Relaxed structures: Fm-3m K2Se(110) on P3221 SiO2(10-10)

2 cells of K2Se(110) on 3 of SiO2(10-10), with [1-10] along [0001]; the film is strained by −0.3% and −4.3% in the plane and +1.9% along its normal. The learned potential PET-MAD placed the film on the substrate, for up to three pairs of terminations. DFT then relaxed up to 6 Å on each side of the interface, with the rest of the substrate held and the rest of the film rigid, and the same atoms of each slab alone.

The interface (28 K, 90 O, 14 Se and 45 Si atoms), relaxed in r2SCAN+rVV10:
177
Lattice="0 5.3827 0 -14.622 0 0 0 0 51.2" pbc="T T F"
O -13.638 3.945 6.628
O -8.764 3.945 6.628
O -3.89 3.945 6.628
O -11.87 0.761 6.866
O -6.996 0.761 6.866
O -2.122 0.761 6.866
Si -13.154 5.165 7.417
Si -8.28 5.165 7.417
Si -3.406 5.165 7.417
Si -10.784 1.584 7.635
Si -5.91 1.584 7.635
Si -1.036 1.584 7.635
O -14.216 1.032 7.723
O -9.342 1.032 7.723
O -4.468 1.032 7.723
O -11.064 2.802 8.579
O -6.19 2.802 8.579
O -1.316 2.802 8.579
O -12.652 4.863 8.981
O -7.778 4.863 8.981
O -2.904 4.863 8.981
Si -11.986 3.586 9.676
Si -7.112 3.586 9.676
Si -2.238 3.586 9.676
O -12.996 2.469 10.251
O -8.122 2.469 10.251
O -3.248 2.469 10.251
O -11.05 4.16 10.863
O -6.176 4.16 10.863
O -1.302 4.16 10.863
O -10.09 1.18 11.386
O -5.216 1.18 11.386
O -0.342 1.18 11.386
Si -13.493 1.802 11.631
Si -8.619 1.802 11.631
Si -3.745 1.802 11.631
Si -11.053 0 11.932
Si -6.179 0 11.932
Si -1.305 0 11.932
O -12.53 0.604 12.158
O -7.656 0.604 12.158
O -2.782 0.604 12.158
O -13.515 2.984 12.726
O -8.641 2.984 12.726
O -3.767 2.984 12.726
O -10.51 4.779 13.324
O -5.636 4.779 13.324
O -0.762 4.779 13.324
Si -14.449 3.588 13.892
Si -9.575 3.588 13.892
Si -4.701 3.588 13.892
O -10.51 2.398 14.46
O -5.636 2.398 14.46
O -0.762 2.398 14.46
O -13.515 4.193 15.058
O -8.641 4.193 15.058
O -3.767 4.193 15.058
O -12.53 1.19 15.627
O -7.656 1.19 15.627
O -2.782 1.19 15.627
Si -11.053 1.794 15.853
Si -6.179 1.794 15.853
Si -1.305 1.794 15.853
Si -13.49 0 16.153
Si -8.616 0 16.153
Si -3.742 0 16.153
O -10.093 0.604 16.379
O -5.219 0.604 16.379
O -0.345 0.604 16.379
O -11.078 2.984 16.947
O -6.204 2.984 16.947
O -1.33 2.984 16.947
O -12.947 4.779 17.545
O -8.073 4.779 17.545
O -3.199 4.779 17.545
Si -12.012 3.588 18.113
Si -7.138 3.588 18.113
Si -2.264 3.588 18.113
O -12.947 2.398 18.681
O -8.073 2.398 18.681
O -3.199 2.398 18.681
O -11.078 4.193 19.279
O -6.204 4.193 19.279
O -1.33 4.193 19.279
O -10.093 1.19 19.848
O -5.219 1.19 19.848
O -0.345 1.19 19.848
Si -13.49 1.794 20.074
Si -8.616 1.794 20.074
Si -3.742 1.794 20.074
Si -11.053 0 20.374
Si -6.179 0 20.374
Si -1.305 0 20.374
O -12.53 0.604 20.6
O -7.656 0.604 20.6
O -2.782 0.604 20.6
O -13.515 2.984 21.168
O -8.641 2.984 21.168
O -3.767 2.984 21.168
O -0.772 4.727 21.764
O -10.439 4.841 21.757
O -5.581 4.827 21.756
Si -14.514 3.489 22.325
Si -9.584 3.596 22.311
Si -4.637 3.667 22.363
O -0.758 2.22 22.817
O -10.646 2.549 22.91
O -5.62 2.614 23.076
O -12.35 0.711 23.496
O -8.608 4.097 23.482
O -3.738 4.268 23.546
O -7.502 1.044 23.557
O -13.682 3.922 23.638
O -2.546 1.013 24.132
Si -11.159 1.603 24.097
Si -8.484 0.062 24.346
Si -1.125 1.723 24.318
Si -6.268 1.796 24.28
Si -13.267 5.21 24.493
O -9.912 0.729 24.649
Si -3.675 0.035 24.695
O -14.577 0.715 24.929
O -5.147 0.754 24.857
O -1.348 2.987 25.291
O -11.84 2.282 25.402
O -7.004 2.607 25.515
O -12.304 4.777 25.762
O -7.78 5.088 25.779
O -9.713 3.486 25.984
O -3.198 4.753 26.098
Si -8.093 3.563 26.324
Si -11.357 3.515 26.361
Si -2.434 3.324 26.502
O -3.509 2.223 26.789
K -5.659 0.916 27.6
K -13.434 1.079 27.741
O -11.572 3.332 27.897
K -10.025 0.843 28.078
Se -0.958 3.637 28.238
Se -7.749 3.37 28.47
K -2.518 0.843 28.587
K -13.467 3.534 30.595
K -10.088 3.508 30.765
Se -11.809 0.821 30.883
Se -4.522 0.798 30.98
K -6.209 3.497 31.126
K -2.7 3.496 31.058
K -13.637 0.815 33.645
K -10.011 0.815 33.646
K -6.326 0.815 33.645
K -2.7 0.815 33.646
Se -8.166 3.506 33.647
Se -0.856 3.506 33.647
Se -11.822 0.814 36.4
Se -4.511 0.814 36.4
K -13.667 3.506 36.398
K -9.981 3.506 36.398
K -6.356 3.506 36.398
K -2.67 3.506 36.398
K -13.637 0.815 39.15
K -6.326 0.815 39.15
K -10.011 0.815 39.15
K -2.7 0.815 39.15
Se -8.166 3.506 39.152
Se -0.856 3.506 39.152
K -13.659 3.51 41.857
K -9.988 3.51 41.851
K -6.348 3.51 41.857
K -2.677 3.51 41.851
Se -11.826 0.82 41.955
Se -4.515 0.82 41.955
Se -8.177 3.513 44.502
Se -0.866 3.513 44.502
K -13.756 0.823 44.606
K -9.912 0.826 44.62
K -6.445 0.823 44.606
K -2.601 0.826 44.62

The strained slab of Fm-3m K2Se(110) alone (28 K and 14 Se atoms), relaxed in r2SCAN+rVV10:
42
Lattice="0 5.3827 0 -14.622 0 0 0 0 30.24" pbc="T T F"
K -13.689 0.832 6.916
K -9.824 0.81 6.902
K -6.366 0.815 6.914
K -2.531 0.835 6.905
Se -8.097 3.509 7.013
Se -0.798 3.522 7.021
Se -11.752 0.82 9.565
Se -4.445 0.822 9.574
K -13.581 3.514 9.655
K -9.924 3.502 9.655
K -6.271 3.512 9.662
K -2.619 3.511 9.663
K -13.569 0.811 12.364
K -9.943 0.812 12.364
K -6.258 0.811 12.364
K -2.632 0.812 12.364
Se -8.099 3.502 12.366
Se -0.788 3.502 12.366
Se -11.754 0.811 15.118
Se -4.443 0.811 15.118
K -13.599 3.503 15.116
K -9.913 3.503 15.116
K -6.288 3.503 15.116
K -2.602 3.503 15.116
K -13.569 0.811 17.868
K -9.943 0.812 17.868
K -6.258 0.811 17.868
K -2.632 0.812 17.868
Se -8.099 3.502 17.87
Se -0.788 3.502 17.87
K -13.591 3.507 20.575
K -9.921 3.507 20.569
K -6.28 3.507 20.575
K -2.61 3.507 20.569
Se -11.758 0.816 20.673
Se -4.447 0.816 20.673
Se -8.11 3.51 23.221
Se -0.798 3.51 23.221
K -13.689 0.819 23.324
K -9.845 0.823 23.338
K -6.378 0.819 23.324
K -2.534 0.823 23.338

The interface (28 K, 90 O, 14 Se and 45 Si atoms), relaxed in r2SCAN+rVV10:
177
Lattice="0 5.3827 0 -14.622 0 0 0 0 53.76" pbc="T T F"
O -10.149 4.505 7.336
O -5.275 4.505 7.336
O -0.401 4.505 7.336
Si -9.779 3.753 8.587
Si -4.905 3.753 8.587
Si -0.031 3.753 8.587
O -10.487 2.419 9.129
O -5.613 2.419 9.129
O -0.739 2.419 9.129
O -13.547 4.196 9.683
O -8.673 4.196 9.683
O -3.799 4.196 9.683
O -12.494 1.178 10.273
O -7.62 1.178 10.273
O -2.746 1.178 10.273
Si -11.027 1.794 10.519
Si -6.153 1.794 10.519
Si -1.279 1.794 10.519
Si -13.462 5.38 10.794
Si -8.588 5.38 10.794
Si -3.714 5.38 10.794
O -10.067 0.599 11.025
O -5.193 0.599 11.025
O -0.319 0.599 11.025
O -11.06 2.972 11.621
O -6.186 2.972 11.621
O -1.312 2.972 11.621
O -12.926 4.76 12.178
O -8.052 4.76 12.178
O -3.178 4.76 12.178
Si -12.003 3.579 12.781
Si -7.129 3.579 12.781
Si -2.255 3.579 12.781
O -12.946 2.396 13.345
O -8.072 2.396 13.345
O -3.198 2.396 13.345
O -11.078 4.193 13.946
O -6.204 4.193 13.946
O -1.33 4.193 13.946
O -10.093 1.19 14.514
O -5.219 1.19 14.514
O -0.345 1.19 14.514
Si -13.49 1.794 14.74
Si -8.616 1.794 14.74
Si -3.742 1.794 14.74
Si -11.053 0 15.04
Si -6.179 0 15.04
Si -1.305 0 15.04
O -12.53 0.604 15.266
O -7.656 0.604 15.266
O -2.782 0.604 15.266
O -13.515 2.984 15.834
O -8.641 2.984 15.834
O -3.767 2.984 15.834
O -10.51 4.779 16.433
O -5.636 4.779 16.433
O -0.762 4.779 16.433
Si -14.449 3.588 17.001
Si -9.575 3.588 17.001
Si -4.701 3.588 17.001
O -10.51 2.398 17.569
O -5.636 2.398 17.569
O -0.762 2.398 17.569
O -13.515 4.193 18.167
O -8.641 4.193 18.167
O -3.767 4.193 18.167
O -12.53 1.19 18.735
O -7.656 1.19 18.735
O -2.782 1.19 18.735
Si -11.053 1.794 18.961
Si -6.179 1.794 18.961
Si -1.305 1.794 18.961
Si -13.49 0 19.261
Si -8.616 0 19.261
Si -3.742 0 19.261
O -10.093 0.604 19.487
O -5.219 0.604 19.487
O -0.345 0.604 19.487
O -11.078 2.984 20.055
O -6.204 2.984 20.055
O -1.33 2.984 20.055
O -12.947 4.779 20.654
O -8.073 4.779 20.654
O -3.199 4.779 20.654
Si -12.012 3.588 21.222
Si -7.138 3.588 21.222
Si -2.264 3.588 21.222
O -12.947 2.398 21.79
O -8.073 2.398 21.79
O -3.199 2.398 21.79
O -11.078 4.193 22.388
O -6.204 4.193 22.388
O -1.33 4.193 22.388
O -10.093 1.19 22.956
O -5.219 1.19 22.956
O -0.345 1.19 22.956
Si -13.49 1.794 23.182
Si -8.616 1.794 23.182
Si -3.742 1.794 23.182
Si -6.185 0.027 23.454
Si -1.293 0.009 23.465
Si -11.052 5.378 23.497
O -2.8 0.581 23.634
O -12.534 0.595 23.674
O -7.653 0.58 23.686
O -3.861 3.004 24.226
O -8.704 2.926 24.339
O -13.611 2.916 24.357
O -0.734 4.83 24.843
O -10.537 4.728 24.867
O -5.492 4.889 24.942
Si -4.903 3.317 25.382
Si -9.789 3.422 25.48
Si -0.022 3.514 25.465
O -6.018 2.226 25.645
O -10.834 2.226 25.791
O -1.216 2.477 25.769
O -3.282 1.042 26.2
Si -4.525 0.124 26.463
O -8.028 0.966 26.73
O -4.157 3.946 26.668
O -8.976 3.92 26.795
O -13.905 3.97 26.834
Si -1.946 1.708 27.009
O -12.895 1.006 27.125
Si -6.704 1.783 27.168
Si -11.409 1.734 27.275
O -0.919 0.51 27.393
O -5.56 0.612 27.541
Si -8.903 5.311 27.662
Si -14.032 5.373 27.669
O -10.394 0.533 27.777
O -6.724 2.93 28.186
O -2.472 2.484 28.253
O -11.394 2.918 28.288
K -4.639 3.481 29.351
K -9.247 2.634 29.602
Se -7.947 5.305 29.736
Se -14.086 5.178 29.96
K -12.542 2.522 30.305
K -1.284 2.528 30.309
K -5.625 0.138 32.438
Se -3.613 2.766 32.656
K -9.133 5.321 32.7
K -1.829 0.027 32.791
Se -10.864 2.628 32.918
K -12.605 5.315 32.861
Se -14.545 0.012 35.477
Se -7.234 0.012 35.477
K -12.704 2.704 35.475
K -9.078 2.704 35.476
K -5.393 2.704 35.475
K -1.767 2.704 35.476
K -12.734 0.012 38.228
K -9.048 0.012 38.227
K -5.423 0.012 38.228
K -1.737 0.012 38.227
Se -10.889 2.703 38.229
Se -3.578 2.703 38.229
Se -14.545 0.012 40.982
Se -7.234 0.012 40.982
K -12.704 2.704 40.98
K -9.078 2.704 40.98
K -5.393 2.704 40.98
K -1.767 2.704 40.98
K -12.726 0.016 43.687
K -9.056 0.016 43.681
K -5.415 0.016 43.687
K -1.745 0.016 43.681
Se -10.893 2.708 43.785
Se -3.582 2.708 43.785
Se -14.556 0.019 46.332
Se -7.245 0.019 46.332
K -12.824 2.711 46.436
K -8.98 2.715 46.449
K -5.513 2.711 46.436
K -1.669 2.715 46.449
